Relaxed structures from a DFT study of a Si vacancy near the interface of pseudomorphic Si0.75Ge0.25 on Si(001)

They can include metastable forms and reference structures, such as a clean host or a free molecule. Learned potentials proposed many of the starting structures, and made any amorphous part.

A periodic cell (Ge30Si209, charge -3, net moment 1 μB), relaxed in r2SCAN:
239
Lattice="12.174 0 0 0 12.174 0 0 0 32.9198" pbc="T T T"
Si 7.907 0.623 0.706
Si 11.556 1.878 0.714
Si 3.03 3.057 0.731
Si 6.672 4.31 0.709
Ge 10.337 5.503 0.742
Si 1.82 6.712 0.735
Si 5.458 7.952 0.729
Ge 9.11 9.16 0.738
Ge 0.616 10.336 0.717
Si 4.258 11.59 0.735
Ge 12.171 0.055 2.122
Si 3.648 1.241 2.105
Ge 7.3 2.467 2.107
Si 10.962 3.658 2.133
Si 2.398 4.877 2.087
Si 6.093 6.134 2.077
Si 1.22 8.512 2.142
Si 4.843 9.768 2.115
Si 8.458 11.007 2.115
Si 9.744 7.342 2.153
Si 1.852 0.646 3.499
Si 5.455 1.831 3.491
Si 9.153 3.058 3.504
Si 0.594 4.31 3.491
Ge 4.237 5.529 3.47
Si 7.896 6.742 3.462
Si 11.57 7.941 3.52
Si 3.027 9.178 3.506
Si 6.652 10.395 3.494
Ge 10.283 11.605 3.536
Si 7.282 8.555 4.812
Si 6.064 0.045 4.884
Si 9.688 1.279 4.941
Ge 1.198 2.47 4.905
Ge 4.852 3.657 4.912
Ge 8.518 4.909 4.876
Si 12.171 6.117 4.892
Si 3.6 7.355 4.875
Si 10.968 9.764 4.885
Si 2.456 11.022 4.873
Ge 5.471 7.928 6.236
Ge 9.113 9.123 6.235
Si 7.845 0.696 6.287
Si 11.516 1.858 6.301
Si 3.013 3.093 6.331
Si 6.696 4.287 6.293
Si 10.365 5.499 6.275
Si 1.815 6.723 6.269
Ge 0.615 10.445 6.293
Si 4.239 11.683 6.266
Si 6.068 6.089 7.644
Si 9.709 7.286 7.641
Si 1.204 8.553 7.623
Ge 4.866 9.832 7.631
Si 0.017 0.122 7.738
Si 3.629 1.294 7.711
Si 7.231 2.493 7.705
Si 10.938 3.681 7.655
Si 2.415 4.918 7.676
Ge 8.516 11.017 7.654
Si 9.108 3.057 9.015
Si 0.584 4.268 9.03
Si 4.274 5.479 9.023
Si 7.894 6.679 8.997
Ge 11.545 7.941 9.022
Ge 2.996 9.216 9.047
Si 6.679 10.415 9.047
Si 1.82 0.805 9.15
Si 5.381 2.005 9.127
Si 10.367 11.605 9.051
Ge 6.06 0.104 10.414
Si 9.71 1.231 10.387
Si 8.485 4.867 10.374
Si 0.043 6.097 10.38
Ge 3.628 7.303 10.415
Ge 7.291 8.538 10.397
Si 10.953 9.78 10.427
Si 2.36 11.071 10.416
Si 1.338 2.68 10.608
Si 4.658 3.778 10.61
Ge 11.594 1.78 11.733
Si 6.665 4.3 11.739
Ge 10.349 5.483 11.736
Si 7.928 0.653 11.801
Si 1.907 6.364 11.779
Si 5.467 7.916 11.807
Si 9.137 9.159 11.786
Si 0.638 10.263 11.787
Ge 4.144 11.785 11.831
Si 2.711 3.961 12.487
Si 7.287 2.482 13.129
Si 9.714 7.316 13.13
Si 1.304 8.341 13.058
Si 8.525 10.976 13.15
Si 3.492 1.563 13.184
Ge 10.966 3.617 13.196
Si 6.08 6.078 13.172
Ge 4.842 9.804 13.165
Si 0.036 12.097 13.157
Si 0.857 4.117 14.275
Si 4.176 5.262 14.308
Si 1.854 0.54 14.522
Ge 5.455 1.813 14.535
Si 9.082 3.056 14.524
Si 7.916 6.689 14.51
Ge 11.605 7.882 14.47
Si 3.027 9.028 14.515
Si 6.726 10.346 14.539
Si 10.371 11.527 14.502
Ge 0.124 5.933 15.769
Si 3.672 7.137 15.761
Ge 9.724 1.197 15.891
Ge 1.216 2.387 15.891
Si 4.902 3.684 15.899
Si 8.525 4.871 15.893
Si 7.319 8.5 15.88
Si 10.972 9.718 15.883
Si 2.438 10.875 15.865
Si 6.091 12.133 15.91
Si 10.402 5.416 17.203
Si 1.891 6.642 17.221
Si 5.466 7.838 17.181
Si 9.149 9.096 17.243
Si 4.255 11.508 17.24
Si 7.89 0.565 17.287
Si 11.563 1.8 17.298
Si 3.09 3.021 17.253
Si 6.716 4.252 17.271
Si 0.619 10.318 17.25
Si 3.668 1.18 18.605
Si 7.313 2.414 18.627
Si 10.958 3.629 18.634
Si 2.46 4.834 18.619
Si 6.103 6.073 18.617
Si 9.784 7.255 18.578
Si 1.241 8.471 18.584
Si 4.871 9.669 18.578
Si 8.534 10.912 18.625
Si 0.007 12.137 18.627
Si 1.841 0.584 19.977
Si 5.486 1.794 19.981
Si 9.136 3.018 19.995
Si 0.624 4.24 19.98
Si 4.279 5.455 19.984
Si 7.945 6.673 19.961
Si 11.59 7.878 19.961
Si 3.053 9.094 19.964
Si 6.695 10.296 19.962
Si 10.357 11.53 19.99
Si 9.75 1.189 21.35
Si 1.227 2.411 21.343
Si 4.879 3.626 21.345
Si 8.528 4.851 21.346
Si 0.013 6.064 21.345
Si 3.662 7.28 21.345
Si 7.325 8.491 21.339
Si 10.973 9.702 21.339
Si 2.449 10.926 21.334
Si 6.098 12.135 21.332
Si 7.919 0.581 22.705
Si 11.575 1.808 22.71
Si 3.05 3.027 22.709
Si 6.702 4.243 22.71
Si 10.356 5.462 22.708
Si 1.835 6.681 22.711
Si 5.492 7.892 22.704
Si 9.144 9.11 22.708
Si 0.621 10.327 22.704
Si 4.27 11.543 22.702
Si 3.659 1.199 24.069
Si 7.31 2.413 24.07
Si 10.963 3.637 24.074
Si 2.44 4.854 24.075
Si 6.092 6.07 24.076
Si 9.746 7.287 24.077
Si 1.226 8.507 24.076
Si 4.881 9.721 24.07
Si 8.533 10.938 24.075
Si 0.009 12.156 24.072
Si 1.832 0.602 25.437
Si 5.482 1.816 25.436
Si 9.133 3.032 25.437
Si 0.612 4.255 25.441
Si 4.263 5.47 25.44
Si 7.917 6.685 25.441
Si 11.569 7.906 25.441
Si 3.052 9.124 25.437
Si 6.702 10.338 25.439
Si 10.355 11.558 25.441
Si 9.743 1.212 26.807
Si 1.221 2.43 26.804
Si 4.871 3.644 26.802
Si 8.521 4.858 26.804
Si 0.001 6.082 26.807
Si 3.654 7.299 26.803
Si 7.308 8.514 26.805
Si 10.96 9.734 26.806
Si 2.44 10.952 26.803
Si 6.089 12.167 26.803
Si 7.911 0.611 28.17
Si 11.567 1.833 28.173
Si 3.045 3.048 28.17
Si 6.691 4.259 28.171
Si 10.344 5.477 28.169
Si 1.826 6.702 28.17
Si 5.478 7.913 28.167
Si 9.131 9.135 28.172
Si 0.612 10.352 28.168
Si 4.26 11.569 28.171
Si 0.003 0.007 29.534
Si 3.651 1.225 29.538
Si 7.298 2.436 29.54
Si 10.955 3.659 29.544
Si 2.435 4.878 29.535
Si 6.077 6.088 29.535
Si 9.731 7.305 29.533
Si 1.217 8.53 29.536
Si 4.869 9.74 29.53
Si 8.519 10.964 29.538
Si 1.824 0.623 30.904
Si 5.47 1.84 30.912
Si 9.121 3.055 30.905
Si 0.611 4.279 30.904
Si 4.251 5.494 30.911
Si 7.898 6.71 30.896
Si 11.558 7.922 30.891
Si 3.046 9.14 30.902
Si 6.687 10.362 30.899
Si 10.347 11.587 30.897
Si 10.945 9.751 32.239
Si 6.08 0.012 32.274
Si 9.737 1.235 32.275
Si 1.214 2.453 32.27
Si 4.851 3.668 32.278
Si 8.491 4.884 32.257
Si 0.013 6.114 32.265
Si 3.641 7.321 32.284
Si 7.268 8.531 32.26
Si 2.463 10.977 32.258

A periodic cell (Ge30Si209, charge -3, net moment 1 μB), relaxed in r2SCAN:
239
Lattice="12.174 0 0 0 12.174 0 0 0 32.9198" pbc="T T T"
Si 7.893 0.587 0.717
Si 11.537 1.848 0.72
Si 3.018 3.027 0.731
Si 6.661 4.28 0.708
Ge 10.321 5.466 0.739
Si 1.811 6.675 0.726
Si 5.452 7.919 0.725
Ge 9.101 9.125 0.736
Ge 0.605 10.306 0.719
Si 4.251 11.562 0.736
Ge 12.148 0.019 2.127
Si 3.631 1.209 2.107
Ge 7.281 2.436 2.108
Si 10.934 3.623 2.141
Si 2.382 4.842 2.087
Si 6.078 6.098 2.079
Si 9.715 7.295 2.149
Si 1.205 8.467 2.128
Si 4.836 9.73 2.109
Si 8.442 10.958 2.123
Si 1.832 0.606 3.498
Si 5.441 1.79 3.491
Si 9.122 3.024 3.52
Si 0.574 4.266 3.488
Ge 4.225 5.483 3.469
Si 7.874 6.692 3.478
Si 11.55 7.883 3.495
Si 3.017 9.124 3.484
Si 6.643 10.322 3.505
Ge 10.259 11.565 3.547
Si 2.438 10.958 4.841
Ge 1.177 2.429 4.907
Ge 4.833 3.611 4.918
Ge 8.472 4.861 4.913
Si 12.141 6.07 4.882
Si 3.586 7.311 4.867
Si 7.242 8.474 4.856
Si 10.938 9.69 4.857
Si 6.065 12.162 4.862
Si 9.654 1.243 4.953
Si 1.794 6.677 6.238
Ge 9.101 9.056 6.239
Ge 0.589 10.356 6.241
Si 4.239 11.597 6.208
Si 7.809 0.657 6.306
Si 11.488 1.824 6.303
Si 2.997 3.036 6.331
Si 6.647 4.225 6.348
Si 10.342 5.454 6.28
Ge 5.429 7.808 6.297
Si 3.664 1.194 7.638
Si 2.397 4.891 7.649
Si 1.183 8.49 7.603
Ge 4.862 9.772 7.615
Ge 8.517 10.968 7.636
Si 12.157 0.022 7.657
Si 10.893 3.644 7.678
Si 9.666 7.218 7.664
Si 7.146 2.421 7.763
Si 5.941 5.946 7.778
Si 1.825 0.647 8.978
Si 9.049 3.022 9.034
Si 0.585 4.244 8.997
Si 7.832 6.593 9.019
Ge 11.526 7.893 9.022
Ge 2.989 9.146 9.015
Si 6.7 10.342 9.017
Si 10.367 11.579 9.035
Si 5.265 1.95 9.202
Si 4.126 5.227 9.219
Si 1.573 2.565 10.319
Ge 6.142 0.041 10.356
Si 9.819 1.249 10.381
Si 8.295 4.771 10.426
Si 12.163 6.047 10.399
Ge 3.619 7.247 10.396
Ge 7.294 8.486 10.39
Si 10.96 9.764 10.414
Si 2.41 11.016 10.371
Si 3.959 3.351 11.044
Ge 11.791 1.873 11.675
Ge 10.237 5.472 11.721
Si 7.999 0.658 11.777
Si 6.384 4.146 11.786
Si 1.795 6.661 11.816
Si 5.475 7.843 11.797
Si 9.139 9.159 11.773
Si 0.635 10.362 11.754
Ge 4.268 11.602 11.776
Si 3.75 1.466 12.901
Si 2.661 4.771 12.921
Si 0.092 0.017 13.12
Si 7.359 2.48 13.129
Ge 11.04 3.67 13.142
Si 9.713 7.334 13.128
Si 1.257 8.54 13.107
Si 8.568 10.993 13.134
Si 6.11 6.042 13.165
Ge 4.905 9.709 13.165
Si 1.98 0.678 14.362
Si 0.816 4.275 14.371
Ge 5.511 1.821 14.495
Si 9.165 3.083 14.5
Si 4.259 5.505 14.501
Si 7.927 6.71 14.511
Ge 11.582 7.955 14.486
Si 3.047 9.123 14.535
Si 6.765 10.368 14.529
Si 10.419 11.588 14.473
Ge 1.296 2.444 15.83
Ge 0.106 6.053 15.839
Si 2.491 11.018 15.81
Ge 9.765 1.233 15.881
Si 4.91 3.696 15.873
Si 8.565 4.894 15.874
Si 3.686 7.313 15.894
Si 7.351 8.537 15.884
Si 10.987 9.796 15.887
Si 6.12 12.162 15.903
Si 6.735 4.283 17.237
Si 10.398 5.473 17.232
Si 5.517 7.935 17.244
Si 9.172 9.153 17.248
Si 0.667 10.402 17.208
Si 4.286 11.567 17.242
Si 7.922 0.605 17.273
Si 11.624 1.849 17.252
Si 3.117 3.068 17.256
Si 1.893 6.718 17.279
Si 0.043 0.019 18.61
Si 3.693 1.228 18.61
Si 7.333 2.453 18.611
Si 10.996 3.663 18.614
Si 2.479 4.879 18.627
Si 6.126 6.104 18.608
Si 9.792 7.313 18.594
Si 1.258 8.563 18.595
Si 4.897 9.749 18.616
Si 8.551 10.962 18.629
Si 1.865 0.624 19.978
Si 5.512 1.837 19.982
Si 9.164 3.052 19.974
Si 0.644 4.275 19.982
Si 4.303 5.492 19.984
Si 7.957 6.711 19.966
Si 11.607 7.937 19.964
Si 3.073 9.146 19.982
Si 6.721 10.357 19.985
Si 10.386 11.578 19.976
Si 6.114 0.01 21.348
Si 9.766 1.226 21.342
Si 1.243 2.445 21.345
Si 4.898 3.661 21.347
Si 8.551 4.881 21.336
Si 0.03 6.106 21.337
Si 3.677 7.315 21.345
Si 7.332 8.527 21.342
Si 10.984 9.749 21.342
Si 2.463 10.97 21.347
Si 7.94 0.616 22.71
Si 11.589 1.835 22.709
Si 3.067 3.054 22.71
Si 6.724 4.269 22.707
Si 10.374 5.492 22.702
Si 1.85 6.706 22.71
Si 5.503 7.92 22.709
Si 9.155 9.14 22.708
Si 0.633 10.358 22.709
Si 4.285 11.576 22.712
Si 0.014 0.006 24.075
Si 3.667 1.225 24.076
Si 7.323 2.44 24.074
Si 10.973 3.661 24.071
Si 2.449 4.876 24.075
Si 6.103 6.091 24.074
Si 9.755 7.31 24.073
Si 1.233 8.529 24.076
Si 4.887 9.744 24.074
Si 8.538 10.961 24.076
Si 1.838 0.616 25.441
Si 5.493 1.832 25.439
Si 9.146 3.049 25.439
Si 0.621 4.268 25.441
Si 4.274 5.483 25.439
Si 7.927 6.7 25.439
Si 11.578 7.918 25.441
Si 3.057 9.137 25.439
Si 6.709 10.352 25.441
Si 10.361 11.571 25.443
Si 6.09 0.002 26.805
Si 9.744 1.221 26.808
Si 1.221 2.439 26.807
Si 4.874 3.653 26.804
Si 8.525 4.869 26.805
Si 0.003 6.089 26.808
Si 3.656 7.306 26.802
Si 7.311 8.523 26.805
Si 10.961 9.741 26.807
Si 2.439 10.961 26.805
Si 7.912 0.61 28.17
Si 11.568 1.83 28.175
Si 3.047 3.047 28.171
Si 6.695 4.259 28.171
Si 10.347 5.475 28.171
Si 1.829 6.699 28.17
Si 5.48 7.912 28.166
Si 9.132 9.133 28.172
Si 0.612 10.35 28.17
Si 4.26 11.569 28.173
Si 12.171 -0.001 29.537
Si 3.644 1.219 29.541
Si 7.292 2.429 29.539
Si 10.948 3.649 29.546
Si 2.429 4.87 29.536
Si 6.073 6.082 29.533
Si 9.728 7.299 29.532
Si 1.214 8.523 29.537
Si 4.864 9.735 29.53
Si 8.514 10.958 29.538
Si 1.817 0.608 30.908
Si 5.465 1.825 30.913
Si 9.114 3.034 30.906
Si 0.604 4.26 30.905
Si 4.247 5.478 30.908
Si 7.895 6.694 30.894
Si 11.555 7.904 30.891
Si 3.042 9.125 30.903
Si 6.682 10.348 30.899
Si 10.341 11.569 30.9
Si 10.936 9.728 32.239
Si 9.722 1.209 32.281
Si 1.198 2.431 32.276
Si 4.839 3.648 32.279
Si 8.477 4.86 32.253
Si -0.001 6.088 32.263
Si 3.633 7.299 32.281
Si 7.259 8.51 32.256
Si 2.453 10.957 32.261
Si 6.069 12.167 32.275

A periodic cell (Ge30Si209, charge -2), relaxed in r2SCAN:
239
Lattice="12.174 0 0 0 12.174 0 0 0 32.9198" pbc="T T T"
Si 7.894 0.586 0.717
Si 11.54 1.845 0.721
Si 3.02 3.026 0.731
Si 6.664 4.279 0.708
Ge 10.323 5.465 0.739
Si 1.813 6.674 0.725
Si 5.455 7.918 0.724
Ge 9.104 9.124 0.736
Ge 0.607 10.306 0.719
Si 4.253 11.56 0.736
Ge 12.15 0.018 2.127
Si 3.634 1.208 2.107
Ge 7.283 2.435 2.108
Si 10.937 3.622 2.14
Si 2.385 4.842 2.087
Si 6.08 6.097 2.079
Si 9.718 7.294 2.148
Si 1.208 8.466 2.127
Si 4.838 9.729 2.108
Si 8.444 10.957 2.122
Si 1.833 0.605 3.498
Si 5.443 1.789 3.491
Si 9.124 3.023 3.52
Si 0.577 4.265 3.488
Ge 4.227 5.481 3.469
Si 7.876 6.691 3.478
Si 11.552 7.882 3.494
Si 3.019 9.123 3.483
Si 6.645 10.321 3.505
Ge 10.261 11.563 3.547
Si 2.44 10.957 4.841
Ge 1.179 2.429 4.907
Ge 4.835 3.61 4.918
Ge 8.474 4.86 4.913
Si 12.144 6.069 4.882
Si 3.589 7.31 4.866
Si 7.244 8.474 4.856
Si 10.94 9.688 4.857
Si 6.067 12.161 4.862
Si 9.655 1.242 4.953
Si 1.795 6.677 6.237
Ge 9.103 9.056 6.239
Ge 0.591 10.355 6.24
Si 4.241 11.595 6.208
Si 7.811 0.656 6.306
Si 11.489 1.823 6.303
Si 2.999 3.035 6.33
Si 6.649 4.224 6.347
Si 10.344 5.453 6.28
Ge 5.431 7.808 6.296
Si 3.666 1.194 7.638
Si 2.398 4.89 7.649
Si 1.184 8.49 7.603
Ge 4.863 9.771 7.615
Ge 8.519 10.968 7.636
Si 12.159 0.022 7.657
Si 10.894 3.643 7.678
Si 9.668 7.218 7.663
Si 7.147 2.421 7.763
Si 5.943 5.946 7.777
Si 1.826 0.647 8.977
Si 9.049 3.022 9.034
Si 0.586 4.245 8.997
Si 7.833 6.593 9.018
Ge 11.527 7.893 9.022
Ge 2.989 9.145 9.016
Si 6.701 10.342 9.017
Si 10.368 11.579 9.034
Si 5.266 1.95 9.202
Si 4.127 5.227 9.219
Si 1.574 2.565 10.319
Ge 6.142 0.041 10.356
Si 9.82 1.249 10.381
Si 8.294 4.771 10.425
Si 12.163 6.047 10.399
Ge 3.619 7.247 10.397
Ge 7.294 8.485 10.39
Si 10.96 9.764 10.414
Si 2.411 11.015 10.371
Si 3.96 3.351 11.043
Ge 11.792 1.874 11.675
Ge 10.236 5.472 11.721
Si 7.999 0.659 11.776
Si 6.382 4.146 11.786
Si 1.794 6.66 11.816
Si 5.474 7.843 11.796
Si 9.138 9.159 11.773
Si 0.635 10.363 11.754
Ge 4.267 11.603 11.776
Si 3.749 1.467 12.902
Si 2.66 4.771 12.922
Si 0.091 0.018 13.12
Si 7.358 2.48 13.129
Ge 11.039 3.67 13.142
Si 9.712 7.335 13.128
Si 1.256 8.54 13.108
Si 8.567 10.993 13.134
Si 6.107 6.042 13.166
Ge 4.904 9.71 13.165
Si 1.978 0.679 14.363
Si 0.814 4.275 14.372
Ge 5.509 1.821 14.495
Si 9.164 3.083 14.499
Si 4.257 5.506 14.502
Si 7.925 6.711 14.511
Ge 11.58 7.955 14.487
Si 3.045 9.124 14.535
Si 6.763 10.368 14.529
Si 10.417 11.588 14.473
Ge 1.294 2.446 15.83
Ge 0.104 6.054 15.839
Si 2.489 11.019 15.81
Ge 9.763 1.234 15.881
Si 4.908 3.696 15.874
Si 8.563 4.895 15.874
Si 3.684 7.314 15.894
Si 7.348 8.537 15.884
Si 10.985 9.797 15.887
Si 6.118 12.163 15.903
Si 6.733 4.284 17.238
Si 10.396 5.474 17.232
Si 5.514 7.936 17.244
Si 9.169 9.153 17.249
Si 0.665 10.403 17.209
Si 4.284 11.568 17.242
Si 7.92 0.606 17.273
Si 11.622 1.85 17.252
Si 3.114 3.069 17.256
Si 1.891 6.719 17.279
Si 0.041 0.021 18.61
Si 3.691 1.229 18.61
Si 7.33 2.454 18.612
Si 10.994 3.664 18.614
Si 2.477 4.88 18.628
Si 6.124 6.106 18.608
Si 9.79 7.314 18.594
Si 1.255 8.565 18.596
Si 4.894 9.751 18.617
Si 8.549 10.964 18.63
Si 1.862 0.625 19.978
Si 5.509 1.837 19.982
Si 9.161 3.053 19.974
Si 0.641 4.276 19.982
Si 4.301 5.492 19.984
Si 7.954 6.712 19.966
Si 11.604 7.938 19.965
Si 3.071 9.147 19.982
Si 6.718 10.358 19.986
Si 10.383 11.579 19.976
Si 6.112 0.011 21.349
Si 9.764 1.227 21.343
Si 1.241 2.446 21.345
Si 4.896 3.662 21.348
Si 8.549 4.882 21.336
Si 0.029 6.107 21.337
Si 3.675 7.316 21.345
Si 7.33 8.528 21.342
Si 10.982 9.751 21.342
Si 2.461 10.971 21.347
Si 7.938 0.616 22.711
Si 11.587 1.836 22.709
Si 3.065 3.054 22.71
Si 6.723 4.27 22.708
Si 10.373 5.492 22.702
Si 1.848 6.707 22.71
Si 5.501 7.921 22.708
Si 9.152 9.141 22.708
Si 0.63 10.358 22.709
Si 4.283 11.577 22.713
Si 0.013 0.007 24.076
Si 3.666 1.226 24.076
Si 7.322 2.441 24.074
Si 10.972 3.662 24.071
Si 2.448 4.877 24.075
Si 6.102 6.092 24.074
Si 9.754 7.311 24.073
Si 1.232 8.53 24.076
Si 4.886 9.745 24.074
Si 8.537 10.963 24.077
Si 1.837 0.616 25.441
Si 5.492 1.832 25.438
Si 9.145 3.049 25.439
Si 0.62 4.268 25.441
Si 4.273 5.483 25.439
Si 7.927 6.7 25.439
Si 11.576 7.918 25.441
Si 3.057 9.137 25.439
Si 6.708 10.352 25.441
Si 10.36 11.571 25.443
Si 6.089 0.002 26.805
Si 9.744 1.221 26.809
Si 1.221 2.439 26.808
Si 4.874 3.653 26.804
Si 8.525 4.869 26.806
Si 0.003 6.089 26.808
Si 3.656 7.307 26.802
Si 7.311 8.523 26.805
Si 10.962 9.742 26.807
Si 2.44 10.961 26.805
Si 7.912 0.61 28.17
Si 11.569 1.829 28.175
Si 3.047 3.046 28.171
Si 6.695 4.259 28.171
Si 10.347 5.474 28.172
Si 1.829 6.699 28.17
Si 5.481 7.912 28.166
Si 9.133 9.133 28.172
Si 0.613 10.349 28.17
Si 4.26 11.569 28.173
Si 3.645 1.219 29.541
Si 7.293 2.43 29.539
Si 10.949 3.649 29.546
Si 2.43 4.87 29.535
Si 6.074 6.082 29.533
Si 9.729 7.299 29.532
Si 1.216 8.522 29.537
Si 4.866 9.735 29.53
Si 8.515 10.958 29.538
Si 12.173 12.172 29.537
Si 1.819 0.607 30.908
Si 5.467 1.824 30.913
Si 9.115 3.033 30.906
Si 0.606 4.259 30.904
Si 4.249 5.477 30.907
Si 7.896 6.693 30.894
Si 11.556 7.904 30.891
Si 3.044 9.124 30.902
Si 6.683 10.347 30.899
Si 10.343 11.568 30.9
Si 10.938 9.727 32.24
Si 9.724 1.208 32.281
Si 1.2 2.43 32.276
Si 4.841 3.648 32.279
Si 8.48 4.859 32.253
Si 0.001 6.088 32.263
Si 3.636 7.298 32.28
Si 7.261 8.509 32.257
Si 2.455 10.956 32.261
Si 6.071 12.166 32.275

A periodic cell (Ge30Si209, charge -2), relaxed in r2SCAN:
239
Lattice="12.174 0 0 0 12.174 0 0 0 32.9198" pbc="T T T"
Si 7.908 0.622 0.706
Si 11.559 1.876 0.714
Si 3.032 3.055 0.731
Si 6.674 4.308 0.71
Ge 10.339 5.501 0.742
Si 1.822 6.711 0.735
Si 5.46 7.95 0.728
Ge 9.112 9.159 0.738
Ge 0.618 10.335 0.717
Si 4.261 11.588 0.734
Ge -0.001 0.053 2.123
Si 3.651 1.24 2.104
Ge 7.302 2.466 2.107
Si 10.964 3.657 2.132
Si 2.401 4.876 2.087
Si 6.095 6.133 2.077
Si 1.223 8.511 2.141
Si 4.846 9.767 2.115
Si 8.461 11.006 2.115
Si 9.746 7.34 2.152
Si 1.855 0.645 3.499
Si 5.458 1.829 3.491
Si 9.155 3.057 3.504
Si 0.596 4.308 3.491
Ge 4.24 5.527 3.47
Si 7.898 6.741 3.461
Si 11.573 7.94 3.519
Si 3.029 9.176 3.506
Si 6.655 10.393 3.493
Ge 10.285 11.603 3.536
Si 7.284 8.554 4.813
Si 6.067 0.043 4.884
Si 9.69 1.277 4.941
Ge 1.201 2.469 4.905
Ge 4.854 3.655 4.912
Ge 8.521 4.907 4.876
Si 0 6.116 4.892
Si 3.603 7.354 4.875
Si 10.97 9.762 4.885
Si 2.458 11.021 4.873
Ge 5.473 7.927 6.235
Ge 9.115 9.122 6.235
Si 7.847 0.695 6.288
Si 11.518 1.857 6.301
Si 3.015 3.092 6.33
Si 6.698 4.285 6.292
Si 10.368 5.498 6.274
Si 1.817 6.722 6.269
Ge 0.617 10.443 6.293
Si 4.241 11.682 6.266
Si 6.071 6.088 7.643
Si 9.711 7.285 7.641
Si 1.206 8.552 7.623
Ge 4.867 9.831 7.631
Si 0.019 0.121 7.737
Si 3.631 1.293 7.71
Si 7.233 2.493 7.706
Si 10.94 3.68 7.654
Si 2.417 4.917 7.676
Ge 8.518 11.016 7.654
Si 9.11 3.056 9.015
Si 0.586 4.267 9.03
Si 4.276 5.478 9.022
Si 7.896 6.678 8.997
Ge 11.547 7.94 9.022
Ge 2.997 9.214 9.047
Si 6.68 10.414 9.047
Si 1.822 0.804 9.149
Si 5.382 2.004 9.127
Si 10.368 11.604 9.052
Ge 6.061 0.104 10.413
Si 9.712 1.23 10.387
Si 8.486 4.867 10.374
Si 0.044 6.095 10.379
Ge 3.63 7.302 10.414
Ge 7.292 8.537 10.396
Si 10.954 9.779 10.427
Si 2.361 11.07 10.415
Si 1.339 2.679 10.607
Si 4.659 3.777 10.609
Ge 11.594 1.78 11.734
Si 6.665 4.3 11.739
Ge 10.349 5.482 11.736
Si 7.928 0.653 11.801
Si 1.909 6.363 11.777
Si 5.467 7.917 11.806
Si 9.137 9.159 11.786
Si 0.638 10.262 11.787
Ge 4.144 11.787 11.83
Si 2.711 3.961 12.485
Si 7.287 2.482 13.129
Si 9.713 7.316 13.13
Si 1.304 8.34 13.059
Si 3.492 1.564 13.185
Ge 10.966 3.618 13.196
Si 6.079 6.079 13.172
Ge 4.841 9.805 13.165
Si 8.524 10.977 13.15
Si 0.035 12.097 13.157
Si 0.857 4.118 14.275
Si 4.174 5.263 14.309
Si 1.853 0.542 14.522
Ge 5.455 1.814 14.535
Si 9.081 3.057 14.525
Si 7.915 6.69 14.51
Ge 11.604 7.882 14.47
Si 3.026 9.03 14.515
Si 6.725 10.347 14.539
Si 10.37 11.528 14.502
Ge 0.122 5.934 15.769
Si 3.671 7.138 15.761
Ge 9.722 1.198 15.892
Ge 1.214 2.389 15.892
Si 4.901 3.685 15.899
Si 8.523 4.872 15.893
Si 7.318 8.501 15.88
Si 10.971 9.719 15.883
Si 2.437 10.876 15.865
Si 6.089 12.134 15.91
Si 10.4 5.417 17.202
Si 1.888 6.643 17.221
Si 5.464 7.84 17.181
Si 9.147 9.097 17.243
Si 0.617 10.319 17.25
Si 4.253 11.509 17.241
Si 7.888 0.566 17.287
Si 11.56 1.802 17.299
Si 3.088 3.022 17.253
Si 6.713 4.254 17.271
Si 3.666 1.182 18.605
Si 7.311 2.416 18.628
Si 10.956 3.63 18.635
Si 2.458 4.835 18.619
Si 6.101 6.075 18.617
Si 9.781 7.256 18.578
Si 1.239 8.472 18.584
Si 4.869 9.671 18.578
Si 8.532 10.913 18.625
Si 0.005 12.139 18.627
Si 1.838 0.586 19.977
Si 5.483 1.795 19.981
Si 9.133 3.02 19.995
Si 0.622 4.242 19.98
Si 4.276 5.456 19.984
Si 7.942 6.674 19.961
Si 11.587 7.88 19.961
Si 3.05 9.095 19.965
Si 6.692 10.298 19.962
Si 10.354 11.532 19.99
Si 9.748 1.191 21.35
Si 1.225 2.413 21.343
Si 4.877 3.627 21.346
Si 8.525 4.853 21.346
Si 0.01 6.065 21.345
Si 3.66 7.282 21.345
Si 7.322 8.492 21.338
Si 10.971 9.704 21.34
Si 2.446 10.928 21.333
Si 6.095 12.136 21.332
Si 7.916 0.582 22.705
Si 11.573 1.809 22.71
Si 3.047 3.029 22.709
Si 6.7 4.244 22.711
Si 10.353 5.463 22.708
Si 1.832 6.682 22.711
Si 5.49 7.893 22.704
Si 9.141 9.111 22.708
Si 0.619 10.328 22.704
Si 4.268 11.544 22.703
Si 3.657 1.201 24.069
Si 7.309 2.415 24.07
Si 10.961 3.638 24.074
Si 2.438 4.856 24.075
Si 6.09 6.071 24.076
Si 9.744 7.288 24.077
Si 1.223 8.509 24.076
Si 4.88 9.723 24.07
Si 8.531 10.94 24.075
Si 0.007 12.157 24.072
Si 1.83 0.602 25.437
Si 5.48 1.816 25.436
Si 9.132 3.032 25.437
Si 0.61 4.256 25.441
Si 4.261 5.471 25.44
Si 7.916 6.685 25.441
Si 11.568 7.907 25.441
Si 3.05 9.124 25.437
Si 6.7 10.338 25.439
Si 10.353 11.559 25.441
Si 9.742 1.213 26.808
Si 1.22 2.432 26.805
Si 4.871 3.645 26.802
Si 8.52 4.859 26.805
Si 0 6.083 26.808
Si 3.653 7.3 26.803
Si 7.308 8.515 26.805
Si 10.959 9.735 26.807
Si 2.439 10.953 26.802
Si 6.088 12.168 26.803
Si 7.91 0.611 28.17
Si 11.567 1.832 28.174
Si 3.045 3.047 28.17
Si 6.691 4.259 28.172
Si 10.343 5.477 28.17
Si 1.826 6.701 28.17
Si 5.478 7.912 28.166
Si 9.13 9.134 28.172
Si 0.612 10.352 28.168
Si 4.26 11.569 28.171
Si 0.004 0.006 29.534
Si 3.651 1.225 29.538
Si 7.299 2.437 29.54
Si 10.956 3.659 29.544
Si 2.436 4.878 29.534
Si 6.077 6.088 29.535
Si 9.732 7.306 29.533
Si 1.218 8.53 29.536
Si 4.87 9.74 29.53
Si 8.52 10.964 29.538
Si 1.825 0.622 30.904
Si 5.471 1.839 30.912
Si 9.122 3.054 30.905
Si 0.612 4.279 30.904
Si 4.252 5.493 30.91
Si 7.898 6.709 30.896
Si 11.559 7.921 30.891
Si 3.048 9.139 30.901
Si 6.688 10.361 30.899
Si 10.348 11.585 30.897
Si 10.947 9.751 32.24
Si 6.081 0.011 32.274
Si 9.739 1.234 32.275
Si 1.216 2.452 32.27
Si 4.853 3.668 32.279
Si 8.493 4.883 32.258
Si 0.015 6.114 32.265
Si 3.643 7.321 32.283
Si 7.27 8.53 32.26
Si 2.465 10.976 32.258
